Relaxed structures: P41212 SiO2(100) on P42/mnm SnO2(110)

2 cells of SiO2(100) on 3 of SnO2(110), with [001] along [1-10]; the film is strained by −2.0% and −3.0% in the plane and +0.2% along its normal. The learned potential PET-MAD placed the film on the substrate, for up to three pairs of terminations. DFT then relaxed up to 6 Å on each side of the interface, with the rest of the substrate held and the rest of the film rigid, and the same atoms of each slab alone.

The interface (136 O, 32 Si and 36 Sn atoms), relaxed in r2SCAN+rVV10:
204
Lattice="0 6.7203 0 -9.6145 0 0 0 0 53.76" pbc="T T F"
O -6.411 0 7.352
O -3.206 0 7.352
O -0.001 0 7.352
O -8.012 2.111 8.525
O -4.807 2.111 8.525
O -1.602 2.111 8.525
O -8.013 4.6 8.523
O -4.808 4.6 8.523
O -1.603 4.6 8.523
Sn -8.012 6.716 8.517
Sn -4.808 6.716 8.517
Sn -1.603 6.716 8.517
Sn -6.411 3.356 8.788
Sn -3.206 3.356 8.788
Sn -0.001 3.356 8.788
O -9.613 6.716 9.965
O -6.408 6.716 9.965
O -3.203 6.716 9.965
O -6.41 3.359 10.781
O -3.205 3.359 10.781
O -0.001 3.359 10.781
Sn -6.41 6.718 12.011
Sn -3.205 6.718 12.011
Sn 0 6.718 12.011
O -8.012 1.313 12.058
O -4.807 1.313 12.058
O -1.602 1.313 12.058
Sn -8.012 3.358 12.101
Sn -4.808 3.358 12.101
Sn -1.603 3.358 12.101
O -8.012 5.403 12.059
O -4.807 5.403 12.059
O -1.603 5.403 12.059
O -6.41 3.36 13.357
O -3.205 3.36 13.357
O 0 3.36 13.357
O -6.41 0 14.105
O -3.205 0 14.105
O 0 0 14.105
Sn -8.012 0 15.411
Sn -4.807 0 15.411
Sn -1.602 0 15.411
O -8.012 2.054 15.411
O -4.807 2.054 15.411
O -1.602 2.054 15.411
Sn -6.41 3.36 15.411
Sn -3.205 3.36 15.411
Sn 0 3.36 15.411
O -8.012 4.666 15.411
O -4.807 4.666 15.411
O -1.602 4.666 15.411
O -6.41 0 16.717
O -3.205 0 16.717
O 0 0 16.717
O -6.41 3.36 17.465
O -3.205 3.36 17.465
O 0 3.36 17.465
Sn -6.41 0 18.771
Sn -3.205 0 18.771
Sn 0 0 18.771
O -8.012 1.306 18.771
O -4.807 1.306 18.771
O -1.602 1.306 18.771
Sn -8.012 3.36 18.771
Sn -4.807 3.36 18.771
Sn -1.602 3.36 18.771
O -8.012 5.414 18.771
O -4.807 5.414 18.771
O -1.602 5.414 18.771
O -6.41 3.36 20.078
O -3.205 3.36 20.078
O 0 3.36 20.078
O -6.41 0 20.826
O -3.205 0 20.826
O 0 0 20.826
Sn -1.622 0.001 22.109
O -8.025 2.05 22.12
O -4.79 2.051 22.136
O -1.606 2.059 22.149
Sn -6.41 3.357 22.087
Sn -3.201 3.363 22.142
Sn -0.002 3.362 22.133
O -8.023 4.666 22.106
O -4.793 4.665 22.122
O -1.605 4.663 22.135
Sn -7.998 6.717 22.115
Sn -4.8 6.717 22.191
O -0.014 6.711 23.379
O -6.427 6.704 23.474
O -3.172 6.705 23.485
O -6.418 3.376 24.073
O -3.192 3.392 24.239
O -0.013 3.39 24.203
Sn -0.002 0.028 25.363
Sn -7.963 3.386 25.433
Sn -4.875 3.373 25.447
O -8.059 1.307 25.477
O -4.8 1.303 25.474
O -1.578 1.323 25.47
Sn -1.606 3.367 25.521
O -8.091 5.446 25.5
O -4.77 5.435 25.507
Sn -3.207 0.012 25.611
O -1.547 5.411 25.607
Sn -6.412 6.706 25.587
O -6.424 3.449 26.659
O -9.556 3.256 26.803
O -3.354 3.279 26.9
O -2.892 0.05 27.601
O -6.577 6.689 27.554
O -0.478 1.127 28.184
Si -9.26 2.536 28.274
Si -3.869 2.905 28.454
O -5.106 1.89 28.572
O -7.744 2.16 28.551
Si -2 0.768 28.714
Si -6.515 1.1 28.681
O -2.584 2.223 29.13
O -0.084 3.716 29.264
O -4.25 4.243 29.254
O -1.822 6.687 30.089
O -6.675 0.447 30.165
Si -9.585 4.227 30.788
Si -4.701 4.382 30.806
O -6.276 4.66 30.931
O -8.685 5.573 30.968
Si -7.129 6.013 31.198
O -1.486 4.453 31.294
O -3.891 5.655 31.382
Si -2.294 5.844 31.37
O -8.959 3.012 31.627
O -4.287 3.06 31.641
O -6.84 6.496 32.724
O -1.921 6.468 32.788
Si -8.767 2.659 33.175
Si -3.96 2.659 33.175
O -7.215 2.277 33.374
O -2.408 2.277 33.374
O -4.811 1.339 33.547
O -0.004 1.339 33.547
Si -6.363 0.958 33.744
Si -1.556 0.958 33.744
O -9.149 3.905 34.123
O -4.342 3.905 34.123
O -6.617 0.543 35.279
O -1.81 0.543 35.279
Si -9.405 4.317 35.658
Si -4.598 4.317 35.658
O -6.15 4.699 35.857
O -1.343 4.699 35.857
O -8.555 5.637 36.03
O -3.748 5.637 36.03
Si -7.003 6.019 36.227
Si -2.195 6.019 36.227
O -9.022 3.071 36.605
O -4.215 3.071 36.605
O -6.746 6.431 37.763
O -1.939 6.431 37.763
Si -8.767 2.659 38.141
Si -3.96 2.659 38.141
O -7.215 2.277 38.34
O -2.408 2.277 38.34
O -4.811 1.339 38.512
O -0.004 1.339 38.512
Si -6.363 0.958 38.71
Si -1.556 0.958 38.71
O -9.149 3.905 39.088
O -4.342 3.905 39.088
O -6.617 0.543 40.245
O -1.81 0.543 40.245
Si -9.405 4.317 40.624
Si -4.598 4.317 40.624
O -6.15 4.699 40.822
O -1.343 4.699 40.822
O -8.555 5.637 40.996
O -3.748 5.637 40.996
Si -7.003 6.019 41.193
Si -2.195 6.019 41.193
O -9.022 3.071 41.571
O -4.215 3.071 41.571
O -6.751 6.447 42.733
O -1.944 6.447 42.733
Si -8.768 2.706 43.124
Si -3.961 2.706 43.124
O -7.208 2.316 43.321
O -2.401 2.316 43.321
O -9.606 1.36 43.482
O -4.799 1.36 43.482
Si -6.35 1.002 43.649
Si -1.543 1.002 43.649
O -9.161 3.991 44.012
O -4.353 3.991 44.012
O -6.678 0.452 45.165
O -1.871 0.452 45.165
Si -7.162 5.755 45.636
Si -2.354 5.755 45.636
Si -9.417 3.998 45.664
Si -4.61 3.998 45.664
O -6.183 4.561 45.8
O -1.375 4.561 45.8
O -8.646 5.488 46.036
O -3.839 5.488 46.036
O -9.065 2.714 46.401
O -4.258 2.714 46.401

The strained slab of P41212 SiO2(100) alone (64 O and 32 Si atoms), relaxed in r2SCAN+rVV10:
96
Lattice="0 6.7203 0 -9.6145 0 0 0 0 32" pbc="T T F"
O -6.769 6.064 6.877
O -1.968 6.072 6.88
O -7.158 2.116 7.189
O -2.345 2.132 7.204
O -4.814 1.215 7.384
O -0.008 1.201 7.388
Si -8.651 2.398 7.523
Si -3.842 2.41 7.526
Si -6.376 0.642 7.567
Si -1.576 0.648 7.572
O -9.13 3.809 8.013
O -4.323 3.817 8.016
O -6.585 0.644 9.224
O -1.78 0.649 9.229
Si -9.428 4.364 9.53
Si -4.621 4.366 9.533
O -6.171 4.715 9.724
O -1.362 4.718 9.72
O -8.568 5.68 9.854
O -3.762 5.682 9.858
Si -7.007 6.062 10.073
Si -2.201 6.063 10.075
O -9.013 3.091 10.445
O -4.207 3.092 10.446
O -6.776 6.416 11.636
O -1.969 6.414 11.638
Si -8.771 2.659 11.985
Si -3.963 2.659 11.985
O -7.218 2.277 12.184
O -2.411 2.277 12.184
O -4.815 1.339 12.356
O -0.007 1.339 12.356
Si -6.367 0.958 12.554
Si -1.56 0.958 12.554
O -9.153 3.905 12.932
O -4.346 3.905 12.932
O -6.621 0.543 14.089
O -1.814 0.543 14.089
Si -9.409 4.317 14.468
Si -4.602 4.317 14.468
O -6.154 4.699 14.666
O -1.347 4.699 14.666
O -8.559 5.637 14.84
O -3.752 5.637 14.84
Si -7.006 6.019 15.037
Si -2.199 6.019 15.037
O -9.025 3.071 15.415
O -4.218 3.071 15.415
O -6.75 6.431 16.572
O -1.943 6.431 16.572
Si -8.771 2.659 16.95
Si -3.963 2.659 16.95
O -7.218 2.277 17.149
O -2.411 2.277 17.149
O -4.815 1.339 17.322
O -0.007 1.339 17.322
Si -6.367 0.958 17.52
Si -1.56 0.958 17.52
O -9.153 3.905 17.898
O -4.346 3.905 17.898
O -6.621 0.543 19.055
O -1.814 0.543 19.055
Si -9.409 4.317 19.433
Si -4.602 4.317 19.433
O -6.154 4.699 19.632
O -1.347 4.699 19.632
O -8.559 5.637 19.806
O -3.752 5.637 19.806
Si -7.006 6.019 20.003
Si -2.199 6.019 20.003
O -9.025 3.071 20.381
O -4.218 3.071 20.381
O -6.755 6.447 21.542
O -1.947 6.447 21.542
Si -8.772 2.706 21.933
Si -3.965 2.706 21.933
O -7.212 2.316 22.131
O -2.404 2.316 22.131
O -9.61 1.36 22.292
O -4.803 1.36 22.292
Si -6.353 1.002 22.459
Si -1.546 1.002 22.459
O -9.164 3.991 22.822
O -4.357 3.991 22.822
O -6.682 0.452 23.975
O -1.875 0.452 23.975
Si -7.165 5.755 24.446
Si -2.358 5.755 24.446
Si -9.421 3.998 24.474
Si -4.614 3.998 24.474
O -6.186 4.561 24.61
O -1.379 4.561 24.61
O -8.65 5.488 24.846
O -3.843 5.488 24.846
O -9.069 2.714 25.21
O -4.262 2.714 25.21

The interface (136 O, 32 Si and 36 Sn atoms), relaxed in r2SCAN+rVV10:
204
Lattice="0 6.7203 0 -9.6145 0 0 0 0 53.76" pbc="T T F"
O -6.411 0 6.595
O -3.206 0 6.595
O -0.001 0 6.595
O -8.012 2.111 7.768
O -4.807 2.111 7.768
O -1.602 2.111 7.768
O -8.013 4.6 7.765
O -4.808 4.6 7.765
O -1.603 4.6 7.765
Sn -8.012 6.716 7.76
Sn -4.808 6.716 7.76
Sn -1.603 6.716 7.76
Sn -6.411 3.356 8.031
Sn -3.206 3.356 8.031
Sn -0.001 3.356 8.031
O -9.613 6.716 9.208
O -6.408 6.716 9.208
O -3.203 6.716 9.208
O -6.41 3.359 10.024
O -3.205 3.359 10.024
O -0.001 3.359 10.024
O -8.012 1.313 11.301
O -4.807 1.313 11.301
O -1.602 1.313 11.301
Sn -8.012 3.358 11.344
Sn -4.808 3.358 11.344
Sn -1.603 3.358 11.344
O -8.012 5.403 11.302
O -4.807 5.403 11.302
O -1.603 5.403 11.302
Sn -6.41 6.718 11.254
Sn -3.205 6.718 11.254
Sn 0 6.718 11.254
O -6.41 3.36 12.6
O -3.205 3.36 12.6
O 0 3.36 12.6
O -6.41 0 13.348
O -3.205 0 13.348
O 0 0 13.348
Sn -8.012 0 14.654
Sn -4.807 0 14.654
Sn -1.602 0 14.654
O -8.012 2.054 14.654
O -4.807 2.054 14.654
O -1.602 2.054 14.654
Sn -6.41 3.36 14.654
Sn -3.205 3.36 14.654
Sn 0 3.36 14.654
O -8.012 4.666 14.654
O -4.807 4.666 14.654
O -1.602 4.666 14.654
O -6.41 0 15.96
O -3.205 0 15.96
O 0 0 15.96
O -6.41 3.36 16.708
O -3.205 3.36 16.708
O 0 3.36 16.708
Sn -6.41 0 18.014
Sn -3.205 0 18.014
Sn 0 0 18.014
O -8.012 1.306 18.014
O -4.807 1.306 18.014
O -1.602 1.306 18.014
Sn -8.012 3.36 18.014
Sn -4.807 3.36 18.014
Sn -1.602 3.36 18.014
O -8.012 5.414 18.014
O -4.807 5.414 18.014
O -1.602 5.414 18.014
O -6.41 3.36 19.32
O -3.205 3.36 19.32
O 0 3.36 19.32
O -6.41 0 20.069
O -3.205 0 20.069
O 0 0 20.069
Sn -4.811 0.002 21.34
Sn -1.613 0.005 21.325
Sn -7.996 0.004 21.371
O -7.993 2.059 21.378
O -4.804 2.063 21.397
O -1.622 2.057 21.362
Sn -6.402 3.358 21.427
Sn -3.207 3.359 21.418
Sn -0.002 3.363 21.367
O -7.99 4.668 21.394
O -4.806 4.661 21.416
O -1.624 4.67 21.38
O -3.221 0.024 22.629
O -0.028 0.018 22.605
O -6.365 0.03 22.659
O -0.029 3.336 23.373
O -6.356 3.319 23.583
O -3.222 3.326 23.555
O -7.99 5.386 24.512
O -7.984 1.314 24.568
Sn -9.611 6.712 24.594
Sn -3.213 6.698 24.629
O -1.682 1.278 24.743
O -4.783 5.397 24.705
O -1.671 5.406 24.692
Sn -6.444 6.716 24.705
Sn -1.558 3.336 24.78
Sn -8.068 3.351 24.779
O -4.748 1.314 24.916
Sn -4.792 3.363 24.904
O -0.011 3.336 25.993
O -6.625 3.463 26.41
O -3.157 3.47 26.35
O -9.481 0.013 26.469
O -6.315 6.606 26.648
O -3.707 5.801 27.321
Si -2.858 4.428 27.712
Si -0.029 5.841 27.745
O -1.336 4.884 27.793
Si -5.248 6.219 27.752
Si -7.037 4.013 27.963
O -8.356 4.916 28.008
O -5.765 4.871 28.488
O -5.123 0.77 28.722
O -0.188 0.339 28.779
O -7.257 2.945 29.16
O -3.155 3.723 29.156
O -2.197 1.431 30.106
Si -0.658 0.938 30.156
Si -5.413 0.923 30.29
Si -3.117 2.723 30.462
O -9.367 2.209 30.585
Si -7.767 2.402 30.599
O -6.975 0.987 30.703
O -4.643 2.264 30.748
O -4.824 6.33 31.003
O -0.363 6.399 31.113
O -2.6 3.22 31.922
O -7.431 3.173 31.985
Si -9.459 5.965 32.544
Si -4.652 5.965 32.544
O -7.907 5.584 32.743
O -3.099 5.584 32.743
O -5.503 4.646 32.916
O -0.696 4.646 32.916
Si -7.055 4.264 33.114
Si -2.248 4.264 33.114
O -5.034 0.491 33.492
O -0.227 0.491 33.492
O -7.309 3.85 34.649
O -2.502 3.85 34.649
Si -5.29 0.904 35.027
Si -0.483 0.904 35.027
O -6.842 1.285 35.226
O -2.035 1.285 35.226
O -9.247 2.224 35.4
O -4.44 2.224 35.4
Si -7.694 2.605 35.596
Si -2.887 2.605 35.596
O -4.906 6.378 35.975
O -0.099 6.378 35.975
O -7.438 3.018 37.132
O -2.631 3.018 37.132
Si -9.459 5.965 37.51
Si -4.652 5.965 37.51
O -7.907 5.584 37.709
O -3.099 5.584 37.709
O -5.503 4.646 37.882
O -0.696 4.646 37.882
Si -7.055 4.264 38.079
Si -2.248 4.264 38.079
O -5.034 0.491 38.458
O -0.227 0.491 38.458
O -7.309 3.85 39.614
O -2.502 3.85 39.614
Si -5.29 0.904 39.993
Si -0.483 0.904 39.993
O -6.842 1.285 40.192
O -2.035 1.285 40.192
O -9.247 2.224 40.366
O -4.44 2.224 40.366
Si -7.694 2.605 40.562
Si -2.887 2.605 40.562
O -4.906 6.378 40.941
O -0.099 6.378 40.941
O -7.407 2.986 42.11
O -2.6 2.986 42.11
Si -9.384 5.882 42.423
Si -4.577 5.882 42.423
O -7.818 5.571 42.555
O -3.011 5.571 42.555
O -5.431 4.577 42.81
O -0.624 4.577 42.81
Si -7.008 4.253 43.039
Si -2.2 4.253 43.039
O -4.919 0.369 43.472
O -0.112 0.369 43.472
Si -5.402 1.359 44.58
Si -0.594 1.359 44.58
O -7.293 3.945 44.573
O -2.486 3.945 44.573
O -6.92 1.395 44.919
O -2.113 1.395 44.919
O -9.247 2.381 45.221
O -4.44 2.381 45.221
Si -7.668 2.772 45.683
Si -2.86 2.772 45.683
O -7.383 2.953 47.156
O -2.576 2.953 47.156
